Relaxed structures from a DFT study of Ar on Cu's site at the 1/2⟨110⟩ edge dislocation in Cu (Fm-3m)

They can include metastable forms and reference structures, such as a clean host or a free molecule. Learned potentials proposed many of the starting structures, and made any amorphous part.

The defect in the dipole's cell (ArCu743), relaxed in PBEsol with the first 502 atoms held:
744
Lattice="39.2928 0 0 0.0652 24.6673 2.1821 0 0 8.7284" pbc="T T T"
Cu 5.089 1.185 0.643
Cu 7.713 1.241 0.63
Cu 12.999 1.242 0.629
Cu 15.63 1.194 0.639
Cu 10.354 1.254 0.627
Cu 18.799 7.198 0.646
Cu 23.487 0.863 0.704
Cu 20.872 0.974 0.684
Cu 18.251 1.096 0.66
Cu 4.413 7.314 0.707
Cu 16.393 7.328 0.745
Cu 6.801 7.376 0.841
Cu 14.007 7.36 0.882
Cu 9.194 7.347 0.952
Cu 11.606 7.337 0.968
Cu 11.69 3.262 1.247
Cu 1.09 3.043 1.344
Cu 19.637 3.057 1.338
Cu 3.714 3.163 1.313
Cu 6.355 3.248 1.277
Cu 14.358 3.248 1.267
Cu 17.007 3.177 1.303
Cu 9.016 3.266 1.251
Cu 25.071 9.005 1.345
Cu 27.552 8.967 1.328
Cu 30.038 8.955 1.322
Cu 32.524 8.962 1.328
Cu 35.009 8.998 1.342
Cu 27.433 2.8 1.384
Cu 22.25 2.94 1.364
Cu 24.846 2.852 1.379
Cu 22.6 9.085 1.366
Cu 37.483 9.075 1.36
Cu 0.648 9.191 1.385
Cu 20.147 9.207 1.397
Cu 3.089 9.328 1.43
Cu 17.708 9.346 1.448
Cu 22.742 15.31 1.433
Cu 5.526 9.432 1.498
Cu 15.269 9.433 1.52
Cu 20.303 15.45 1.482
Cu 5.437 15.64 1.531
Cu 15.375 15.643 1.532
Cu 17.848 15.568 1.511
Cu 7.921 15.679 1.546
Cu 12.893 15.679 1.548
Cu 10.399 9.442 1.607
Cu 12.832 9.444 1.587
Cu 7.966 9.455 1.571
Cu 10.407 15.689 1.554
Cu 10.356 5.27 1.825
Cu 13.034 5.269 1.841
Cu 4.961 5.233 1.935
Cu 15.742 5.24 1.909
Cu 7.671 5.276 1.856
Cu 21.044 5.02 2.031
Cu 38.989 5.01 2.039
Cu 2.3 5.124 2.001
Cu 18.425 5.138 1.986
Cu 28.745 4.833 2.072
Cu 31.298 4.831 2.073
Cu 23.625 4.925 2.056
Cu 26.189 4.862 2.068
Cu 36.414 4.918 2.061
Cu 23.883 11.112 2.106
Cu 26.346 11.054 2.075
Cu 21.429 11.22 2.137
Cu 24.061 17.325 2.143
Cu 1.818 11.341 2.164
Cu 18.982 11.357 2.171
Cu 4.266 11.46 2.203
Cu 6.72 11.522 2.248
Cu 16.533 11.468 2.212
Cu 21.652 17.459 2.234
Cu 24.803 23.457 2.235
Cu 22.181 23.559 2.213
Cu 19.561 23.681 2.189
Cu 16.947 23.789 2.17
Cu 6.506 23.856 2.16
Cu 9.114 23.892 2.158
Cu 11.727 23.894 2.159
Cu 14.338 23.862 2.16
Cu 9.175 11.532 2.286
Cu 11.625 11.528 2.291
Cu 14.078 11.518 2.26
Cu 19.193 17.585 2.266
Cu 6.636 17.729 2.274
Cu 14.188 17.732 2.275
Cu 16.699 17.677 2.273
Cu 9.154 17.755 2.276
Cu 11.671 17.755 2.277
Cu 3.779 1.138 2.835
Cu 6.399 1.22 2.817
Cu 14.316 1.224 2.814
Cu 16.941 1.15 2.831
Cu 9.031 1.251 2.81
Cu 11.678 1.251 2.809
Cu 24.998 6.94 2.784
Cu 27.512 6.899 2.781
Cu 30.03 6.886 2.78
Cu 32.547 6.896 2.782
Cu 35.064 6.934 2.784
Cu 22.495 7.017 2.787
Cu 37.572 7.008 2.784
Cu 0.765 7.115 2.794
Cu 20.02 7.13 2.805
Cu 3.209 7.248 2.841
Cu 25.143 13.148 2.826
Cu 24.791 0.82 2.893
Cu 22.18 0.915 2.877
Cu 19.562 1.036 2.854
Cu 17.591 7.269 2.869
Cu 22.69 13.235 2.871
Cu 20.244 13.369 2.907
Cu 3.01 13.484 2.937
Cu 17.794 13.494 2.938
Cu 5.608 7.36 2.953
Cu 15.2 7.36 2.996
Cu 5.47 13.57 2.965
Cu 7.936 13.607 2.993
Cu 10.403 13.612 3.007
Cu 12.869 13.604 2.997
Cu 15.334 13.572 2.97
Cu 20.692 19.578 3.042
Cu 18.099 19.684 3.009
Cu 5.306 19.753 2.991
Cu 7.864 19.8 2.985
Cu 10.417 19.815 2.985
Cu 12.971 19.803 2.987
Cu 15.529 19.76 2.993
Cu 12.81 7.347 3.118
Cu 7.995 7.365 3.088
Cu 23.334 19.458 3.099
Cu 10.399 7.336 3.155
Cu 7.683 3.263 3.444
Cu 10.353 3.264 3.428
Cu 13.026 3.259 3.437
Cu 20.946 2.996 3.534
Cu 2.4 3.104 3.512
Cu 18.324 3.12 3.504
Cu 5.032 3.214 3.477
Cu 15.685 3.222 3.467
Cu 23.833 9.04 3.537
Cu 26.311 8.982 3.518
Cu 28.795 8.958 3.506
Cu 31.281 8.956 3.506
Cu 33.767 8.975 3.517
Cu 36.248 9.031 3.533
Cu 26.14 2.821 3.565
Cu 23.549 2.892 3.555
Cu 21.371 9.142 3.562
Cu 38.715 9.129 3.553
Cu 1.87 9.259 3.587
Cu 18.926 9.278 3.602
Cu 4.307 9.389 3.643
Cu 23.96 15.253 3.582
Cu 21.523 15.38 3.643
Cu 14.05 9.445 3.74
Cu 16.489 9.4 3.664
Cu 6.747 9.452 3.719
Cu 19.077 15.513 3.68
Cu 4.199 15.605 3.705
Cu 16.613 15.611 3.704
Cu 6.678 15.664 3.721
Cu 9.164 15.687 3.733
Cu 11.65 15.686 3.735
Cu 14.135 15.665 3.723
Cu 22.108 21.536 3.732
Cu 19.487 21.659 3.703
Cu 6.545 21.821 3.673
Cu 14.296 21.827 3.674
Cu 16.885 21.76 3.683
Cu 9.128 21.856 3.671
Cu 11.711 21.858 3.672
Cu 9.183 9.448 3.778
Cu 11.615 9.441 3.786
Cu 9.018 5.274 4.016
Cu 11.693 5.269 4.009
Cu 17.093 5.196 4.133
Cu 6.315 5.265 4.074
Cu 14.385 5.262 4.051
Cu 24.909 4.889 4.246
Cu 35.132 4.884 4.25
Cu 22.338 4.968 4.228
Cu 37.699 4.961 4.234
Cu 0.993 5.065 4.204
Cu 19.741 5.077 4.194
Cu 3.622 5.183 4.154
Cu 27.579 11.041 4.244
Cu 27.468 4.844 4.253
Cu 30.021 4.828 4.255
Cu 32.575 4.841 4.255
Cu 25.114 11.077 4.273
Cu 22.654 11.16 4.304
Cu 20.205 11.288 4.336
Cu 5.203 23.822 4.347
Cu 15.642 23.831 4.346
Cu 7.809 23.879 4.34
Cu 10.42 23.897 4.341
Cu 13.033 23.882 4.341
Cu 3.041 11.406 4.365
Cu 17.758 11.419 4.373
Cu 5.492 11.499 4.407
Cu 15.305 11.501 4.418
Cu 22.862 17.388 4.38
Cu 20.428 17.526 4.438
Cu 23.492 23.503 4.407
Cu 20.87 23.62 4.383
Cu 18.253 23.739 4.361
Cu 7.948 11.531 4.452
Cu 10.4 11.53 4.475
Cu 12.851 11.526 4.461
Cu 17.949 17.636 4.453
Cu 5.379 17.704 4.455
Cu 7.895 17.745 4.457
Cu 12.93 17.747 4.459
Cu 15.445 17.709 4.456
Cu 10.413 17.758 4.459
Cu 20.872 0.974 5.048
Cu 18.251 1.096 5.024
Cu 5.089 1.185 5.007
Cu 7.713 1.241 4.994
Cu 12.999 1.242 4.993
Cu 15.63 1.194 5.003
Cu 10.354 1.254 4.991
Cu 26.254 6.915 4.964
Cu 28.771 6.889 4.962
Cu 31.288 6.888 4.963
Cu 33.806 6.911 4.966
Cu 23.744 6.974 4.967
Cu 36.32 6.966 4.966
Cu 21.253 7.069 4.975
Cu 38.819 7.058 4.969
Cu 1.993 7.179 4.992
Cu 18.799 7.198 5.011
Cu 23.916 13.183 5.031
Cu 23.487 0.863 5.068
Cu 4.413 7.314 5.071
Cu 16.393 7.328 5.109
Cu 21.467 13.3 5.072
Cu 19.02 13.436 5.105
Cu 4.239 13.533 5.133
Cu 16.565 13.54 5.136
Cu 6.801 7.376 5.206
Cu 14.007 7.36 5.246
Cu 6.703 13.594 5.162
Cu 9.17 13.612 5.185
Cu 11.636 13.61 5.187
Cu 14.101 13.593 5.167
Cu 22.005 19.517 5.248
Cu 19.391 19.634 5.205
Cu 16.812 19.727 5.182
Cu 6.586 19.781 5.169
Cu 9.141 19.811 5.166
Cu 11.694 19.812 5.167
Cu 14.249 19.785 5.171
Cu 9.194 7.347 5.316
Cu 11.606 7.337 5.332
Cu 6.355 3.248 5.641
Cu 14.358 3.248 5.632
Cu 9.016 3.266 5.615
Cu 11.69 3.262 5.612
Cu 27.433 2.8 5.749
Cu 22.25 2.94 5.728
Cu 24.846 2.852 5.743
Cu 1.09 3.043 5.708
Cu 19.637 3.057 5.702
Cu 3.714 3.163 5.677
Cu 17.007 3.177 5.668
Cu 25.071 9.005 5.709
Cu 27.552 8.967 5.693
Cu 30.038 8.955 5.686
Cu 32.524 8.962 5.692
Cu 35.009 8.998 5.707
Cu 22.6 9.085 5.73
Cu 37.483 9.075 5.724
Cu 0.648 9.191 5.75
Cu 20.147 9.207 5.761
Cu 3.089 9.328 5.794
Cu 17.708 9.346 5.812
Cu 22.742 15.31 5.798
Cu 20.303 15.45 5.846
Cu 5.526 9.432 5.862
Cu 15.269 9.433 5.884
Cu 7.966 9.455 5.936
Cu 5.437 15.64 5.896
Cu 15.375 15.643 5.896
Cu 17.848 15.568 5.875
Cu 7.921 15.679 5.91
Cu 10.407 15.689 5.918
Cu 12.893 15.679 5.912
Cu 23.424 21.477 5.933
Cu 20.795 21.598 5.898
Cu 18.184 21.713 5.874
Cu 5.251 21.791 5.859
Cu 7.837 21.843 5.854
Cu 13.003 21.847 5.855
Cu 15.589 21.798 5.86
Cu 10.42 21.861 5.854
Cu 10.399 9.442 5.971
Cu 12.832 9.444 5.951
Cu 7.671 5.276 6.22
Cu 10.356 5.27 6.189
Cu 13.034 5.268 6.205
Cu 18.425 5.138 6.35
Cu 4.961 5.233 6.299
Cu 15.742 5.24 6.273
Cu 28.745 4.833 6.436
Cu 31.298 4.831 6.437
Cu 23.625 4.925 6.421
Cu 26.189 4.862 6.432
Cu 36.414 4.918 6.425
Cu 21.044 5.02 6.395
Cu 38.989 5.01 6.403
Cu 2.3 5.124 6.365
Cu 26.346 11.054 6.439
Cu 23.883 11.112 6.471
Cu 21.429 11.22 6.501
Cu 1.818 11.341 6.528
Cu 18.982 11.357 6.535
Cu 24.061 17.325 6.507
Cu 16.947 23.789 6.534
Cu 6.506 23.856 6.524
Cu 9.114 23.892 6.523
Cu 11.727 23.894 6.523
Cu 14.338 23.862 6.525
Cu 4.266 11.46 6.567
Cu 6.72 11.522 6.612
Cu 9.175 11.532 6.65
Cu 14.078 11.518 6.624
Cu 16.533 11.468 6.577
Cu 21.652 17.459 6.599
Cu 19.193 17.585 6.631
Cu 6.636 17.729 6.638
Cu 14.188 17.732 6.639
Cu 16.699 17.677 6.637
Cu 9.154 17.755 6.641
Cu 11.671 17.755 6.642
Cu 24.803 23.457 6.599
Cu 22.181 23.559 6.577
Cu 19.561 23.681 6.553
Cu 11.625 11.528 6.655
Cu 24.998 6.94 7.148
Cu 27.512 6.899 7.145
Cu 30.03 6.886 7.144
Cu 32.547 6.896 7.146
Cu 35.064 6.934 7.148
Cu 37.572 7.008 7.148
Cu 22.18 0.915 7.241
Cu 19.562 1.036 7.218
Cu 3.779 1.138 7.199
Cu 6.399 1.22 7.181
Cu 14.316 1.224 7.178
Cu 16.941 1.15 7.195
Cu 9.031 1.251 7.173
Cu 11.678 1.251 7.173
Cu 22.495 7.017 7.151
Cu 0.765 7.115 7.157
Cu 20.02 7.13 7.168
Cu 3.209 7.248 7.204
Cu 17.591 7.269 7.233
Cu 25.143 13.148 7.19
Cu 22.69 13.235 7.235
Cu 24.791 0.82 7.256
Cu 5.608 7.36 7.316
Cu 20.244 13.369 7.271
Cu 3.01 13.484 7.302
Cu 17.794 13.494 7.303
Cu 5.47 13.57 7.33
Cu 15.334 13.572 7.334
Cu 7.864 19.8 7.349
Cu 10.417 19.815 7.349
Cu 15.2 7.36 7.36
Cu 7.936 13.607 7.357
Cu 10.403 13.612 7.371
Cu 12.869 13.604 7.362
Cu 20.692 19.578 7.406
Cu 18.099 19.684 7.374
Cu 5.306 19.753 7.355
Cu 12.971 19.803 7.351
Cu 15.529 19.76 7.357
Cu 10.399 7.336 7.519
Cu 12.809 7.347 7.482
Cu 7.995 7.365 7.452
Cu 23.334 19.458 7.463
Cu 5.032 3.214 7.841
Cu 15.685 3.222 7.83
Cu 7.683 3.263 7.808
Cu 10.353 3.264 7.792
Cu 13.026 3.259 7.801
Cu 26.14 2.821 7.929
Cu 23.549 2.892 7.919
Cu 20.946 2.996 7.898
Cu 2.4 3.104 7.875
Cu 18.324 3.12 7.868
Cu 23.833 9.04 7.901
Cu 26.311 8.982 7.882
Cu 28.795 8.958 7.869
Cu 31.281 8.956 7.869
Cu 33.767 8.975 7.881
Cu 36.248 9.031 7.896
Cu 21.371 9.142 7.926
Cu 38.715 9.129 7.917
Cu 23.96 15.253 7.947
Cu 1.87 9.259 7.951
Cu 18.926 9.278 7.965
Cu 4.307 9.389 8.007
Cu 16.489 9.4 8.028
Cu 21.523 15.379 8.007
Cu 19.077 15.513 8.045
Cu 6.545 21.821 8.037
Cu 14.296 21.827 8.038
Cu 16.885 21.76 8.048
Cu 9.128 21.856 8.036
Cu 11.711 21.858 8.036
Cu 9.183 9.448 8.142
Cu 14.05 9.445 8.104
Cu 6.747 9.452 8.083
Cu 4.199 15.605 8.07
Cu 16.613 15.611 8.069
Cu 6.678 15.664 8.086
Cu 9.164 15.687 8.098
Cu 11.65 15.686 8.099
Cu 14.135 15.665 8.088
Cu 22.108 21.536 8.097
Cu 19.487 21.659 8.067
Cu 11.615 9.441 8.15
Cu 6.315 5.265 8.438
Cu 9.018 5.274 8.38
Cu 11.693 5.269 8.373
Cu 14.385 5.262 8.414
Cu 3.622 5.183 8.518
Cu 17.093 5.196 8.497
Cu 27.468 4.844 8.616
Cu 30.021 4.828 8.618
Cu 32.575 4.841 8.619
Cu 24.909 4.889 8.609
Cu 35.132 4.884 8.613
Cu 22.338 4.968 8.592
Cu 37.699 4.961 8.597
Cu 0.993 5.065 8.568
Cu 19.741 5.077 8.558
Cu 27.579 11.041 8.608
Cu 25.114 11.077 8.637
Cu 22.654 11.16 8.668
Cu 20.205 11.288 8.699
Cu 3.041 11.406 8.729
Cu 17.758 11.419 8.737
Cu 22.862 17.388 8.744
Cu 20.87 23.62 8.748
Cu 18.253 23.739 8.725
Cu 5.203 23.822 8.711
Cu 15.642 23.831 8.711
Cu 7.809 23.879 8.705
Cu 10.42 23.897 8.706
Cu 13.033 23.882 8.706
Cu 5.492 11.499 8.771
Cu 7.948 11.531 8.816
Cu 10.4 11.53 8.839
Cu 12.851 11.526 8.825
Cu 15.305 11.501 8.782
Cu 20.428 17.526 8.803
Cu 17.949 17.636 8.818
Cu 5.379 17.704 8.82
Cu 7.895 17.745 8.822
Cu 12.93 17.747 8.823
Cu 15.445 17.709 8.821
Cu 10.413 17.758 8.824
Cu 23.492 23.503 8.771
Cu 26.254 6.915 9.328
Cu 28.771 6.889 9.326
Cu 31.288 6.888 9.327
Cu 33.806 6.911 9.329
Cu 23.744 6.974 9.331
Cu 36.32 6.966 9.33
Cu 21.253 7.069 9.338
Cu 38.819 7.058 9.332
Cu 1.993 7.179 9.356
Cu 23.916 13.183 9.396
Cu 21.467 13.3 9.436
Cu 19.02 13.436 9.47
Cu 4.239 13.533 9.498
Cu 16.565 13.54 9.501
Cu 6.703 13.594 9.527
Cu 9.17 13.612 9.549
Cu 14.101 13.593 9.532
Cu 16.812 19.727 9.546
Cu 6.586 19.781 9.534
Cu 9.141 19.811 9.531
Cu 11.694 19.812 9.532
Cu 14.249 19.785 9.536
Cu 11.636 13.61 9.552
Cu 22.005 19.517 9.613
Cu 19.391 19.634 9.57
Cu 18.184 21.713 10.239
Cu 5.251 21.791 10.224
Cu 7.837 21.843 10.218
Cu 13.003 21.847 10.22
Cu 15.589 21.798 10.224
Cu 10.42 21.861 10.219
Cu 23.424 21.477 10.297
Cu 20.795 21.598 10.263
Cu 26.091 0.791 0.715
Cu 28.703 0.755 0.711
Cu 31.316 0.751 0.703
Cu 33.925 0.776 0.698
Cu 36.534 0.864 0.688
Cu 39.148 0.971 0.678
Cu 2.473 1.087 0.664
Cu 30.017 2.785 1.381
Cu 32.6 2.796 1.378
Cu 35.18 2.847 1.373
Cu 37.775 2.936 1.361
Cu 25.178 15.214 1.366
Cu 34.93 15.176 1.381
Cu 37.375 15.285 1.438
Cu 0.513 15.439 1.485
Cu 2.967 15.556 1.512
Cu 28.84 17.29 1.937
Cu 31.258 17.303 1.938
Cu 33.635 17.153 2.02
Cu 26.445 17.274 2.024
Cu 33.852 4.859 2.07
Cu 28.81 11.03 2.055
Cu 31.276 11.024 2.056
Cu 33.745 11.038 2.079
Cu 36.211 11.096 2.106
Cu 38.666 11.206 2.132
Cu 36.064 17.284 2.157
Cu 38.476 17.451 2.237
Cu 30.061 23.389 2.234
Cu 32.712 23.386 2.227
Cu 35.351 23.455 2.205
Cu 37.977 23.562 2.193
Cu 1.302 23.68 2.188
Cu 3.906 23.783 2.173
Cu 1.643 17.572 2.261
Cu 4.131 17.666 2.268
Cu 27.416 23.412 2.25
Cu 27.596 13.114 2.785
Cu 30.045 13.103 2.767
Cu 32.498 13.092 2.791
Cu 34.956 13.12 2.836
Cu 27.391 0.775 2.899
Cu 29.994 0.77 2.9
Cu 32.626 0.76 2.881
Cu 35.224 0.815 2.873
Cu 37.851 0.927 2.874
Cu 1.166 1.031 2.856
Cu 37.411 13.219 2.873
Cu 0.562 13.358 2.907
Cu 37.008 19.448 3.018
Cu 0.24 19.572 3.011
Cu 2.77 19.674 2.998
Cu 25.998 19.383 3.174
Cu 28.633 19.369 3.227
Ar 34.095 19.472 3.162
Cu 31.207 19.363 3.26
Cu 36.475 2.888 3.549
Cu 39.079 2.993 3.537
Cu 26.396 15.194 3.513
Cu 28.828 15.19 3.464
Cu 31.256 15.175 3.463
Cu 33.694 15.153 3.531
Cu 28.721 2.796 3.567
Cu 31.311 2.788 3.562
Cu 33.89 2.819 3.558
Cu 36.15 15.22 3.594
Cu 38.582 15.376 3.649
Cu 1.736 15.502 3.683
Cu 38.095 21.551 3.712
Cu 1.387 21.66 3.698
Cu 3.967 21.755 3.684
Cu 24.733 21.434 3.773
Cu 27.363 21.395 3.805
Cu 29.992 21.4 3.814
Cu 35.555 21.517 3.772
Cu 32.558 21.463 3.857
Cu 30.033 17.288 4.108
Cu 30.044 11.028 4.234
Cu 32.511 11.027 4.249
Cu 32.424 17.228 4.184
Cu 27.636 17.277 4.154
Cu 34.979 11.06 4.276
Cu 37.44 11.147 4.301
Cu 0.597 11.273 4.329
Cu 34.863 17.168 4.319
Cu 25.253 17.285 4.267
Cu 37.24 17.4 4.393
Cu 0.401 17.517 4.436
Cu 2.882 17.624 4.448
Cu 26.103 23.433 4.428
Cu 28.722 23.412 4.433
Cu 31.331 23.443 4.437
Cu 34.031 23.397 4.391
Cu 36.702 23.548 4.401
Cu 39.294 23.627 4.377
Cu 2.605 23.735 4.364
Cu 36.531 0.858 5.05
Cu 39.151 0.973 5.047
Cu 2.475 1.087 5.029
Cu 26.369 13.124 4.986
Cu 28.821 13.107 4.954
Cu 31.273 13.104 4.958
Cu 33.727 13.103 4.997
Cu 36.185 13.165 5.039
Cu 31.321 0.747 5.066
Cu 26.089 0.793 5.081
Cu 28.694 0.763 5.083
Cu 33.925 0.78 5.054
Cu 38.633 13.29 5.072
Cu 1.785 13.424 5.105
Cu 38.211 19.52 5.2
Cu 1.485 19.626 5.189
Cu 4.037 19.718 5.176
Cu 24.663 19.411 5.318
Cu 27.342 19.37 5.395
Cu 29.972 19.369 5.427
Cu 35.62 19.382 5.368
Cu 32.562 19.355 5.534
Cu 30.045 15.187 5.641
Cu 30.019 2.782 5.745
Cu 32.6 2.793 5.744
Cu 35.181 2.845 5.737
Cu 37.773 2.933 5.724
Cu 25.177 15.213 5.729
Cu 27.613 15.188 5.666
Cu 32.481 15.171 5.684
Cu 34.923 15.17 5.766
Cu 37.363 15.302 5.806
Cu 0.509 15.442 5.848
Cu 2.966 15.557 5.876
Cu 34.076 21.363 5.929
Cu 36.776 21.489 5.917
Cu 0.089 21.605 5.888
Cu 2.676 21.709 5.873
Cu 26.049 21.402 5.973
Cu 28.683 21.393 6
Cu 31.318 21.398 6.01
Cu 28.833 17.287 6.303
Cu 31.239 17.28 6.31
Cu 33.852 4.858 6.434
Cu 28.81 11.029 6.418
Cu 31.277 11.026 6.42
Cu 33.745 11.04 6.444
Cu 26.443 17.272 6.388
Cu 33.647 17.27 6.388
Cu 36.211 11.098 6.47
Cu 38.666 11.207 6.495
Cu 36.039 17.301 6.549
Cu 3.906 23.783 6.537
Cu 38.467 17.454 6.6
Cu 1.64 17.572 6.624
Cu 4.131 17.667 6.633
Cu 27.41 23.416 6.617
Cu 30.037 23.409 6.621
Cu 32.709 23.387 6.572
Cu 35.348 23.446 6.557
Cu 37.987 23.568 6.57
Cu 1.303 23.681 6.555
Cu 27.595 13.113 7.148
Cu 30.045 13.102 7.133
Cu 32.623 0.754 7.25
Cu 35.228 0.814 7.24
Cu 37.836 0.911 7.229
Cu 1.164 1.029 7.22
Cu 32.499 13.099 7.158
Cu 34.957 13.123 7.205
Cu 37.41 13.222 7.238
Cu 30.014 0.744 7.252
Cu 27.394 0.77 7.264
Cu 0.562 13.359 7.27
Cu 36.952 19.449 7.399
Cu 0.207 19.572 7.373
Cu 2.762 19.674 7.361
Cu 26.007 19.382 7.541
Cu 34.136 19.373 7.523
Cu 28.671 19.369 7.6
Cu 31.263 19.36 7.614
Cu 28.828 15.187 7.829
Cu 31.258 15.178 7.831
Cu 28.727 2.787 7.928
Cu 31.309 2.785 7.926
Cu 33.889 2.816 7.923
Cu 36.476 2.887 7.914
Cu 39.076 2.987 7.899
Cu 26.396 15.194 7.877
Cu 33.702 15.177 7.893
Cu 36.145 15.237 7.966
Cu 38.582 15.374 8.011
Cu 1.736 15.502 8.045
Cu 3.967 21.754 8.047
Cu 24.733 21.433 8.135
Cu 32.712 21.358 8.105
Cu 35.444 21.418 8.065
Cu 38.08 21.547 8.079
Cu 1.384 21.658 8.062
Cu 27.367 21.391 8.171
Cu 30.014 21.393 8.188
Cu 32.447 17.25 8.507
Cu 27.636 17.278 8.519
Cu 30.037 17.286 8.474
Cu 30.043 11.024 8.598
Cu 32.511 11.027 8.613
Cu 34.979 11.06 8.64
Cu 25.253 17.285 8.631
Cu 37.44 11.145 8.665
Cu 0.598 11.271 8.692
Cu 34.834 17.272 8.664
Cu 34.03 23.433 8.723
Cu 36.661 23.501 8.741
Cu 39.288 23.622 8.743
Cu 2.604 23.733 8.728
Cu 37.25 17.384 8.756
Cu 0.405 17.515 8.797
Cu 2.883 17.623 8.811
Cu 26.104 23.431 8.793
Cu 28.728 23.404 8.8
Cu 31.393 23.382 8.774
Cu 26.368 13.124 9.35
Cu 28.82 13.108 9.319
Cu 31.267 13.095 9.32
Cu 33.727 13.104 9.359
Cu 36.186 13.163 9.402
Cu 38.636 13.282 9.434
Cu 1.786 13.423 9.468
Cu 35.684 19.388 9.511
Cu 1.489 19.625 9.547
Cu 4.037 19.717 9.539
Cu 32.632 19.353 9.636
Cu 38.231 19.514 9.565
Cu 24.663 19.41 9.681
Cu 27.345 19.371 9.752
Cu 29.996 19.369 9.794
Cu 32.465 15.148 10.03
Cu 27.612 15.189 10.031
Cu 30.042 15.194 10.005
Cu 34.092 21.455 10.165
Cu 0.089 21.604 10.25
Cu 2.678 21.708 10.236
Cu 26.048 21.402 10.335
Cu 31.385 21.364 10.346
Cu 36.755 21.479 10.262
Cu 28.691 21.387 10.358
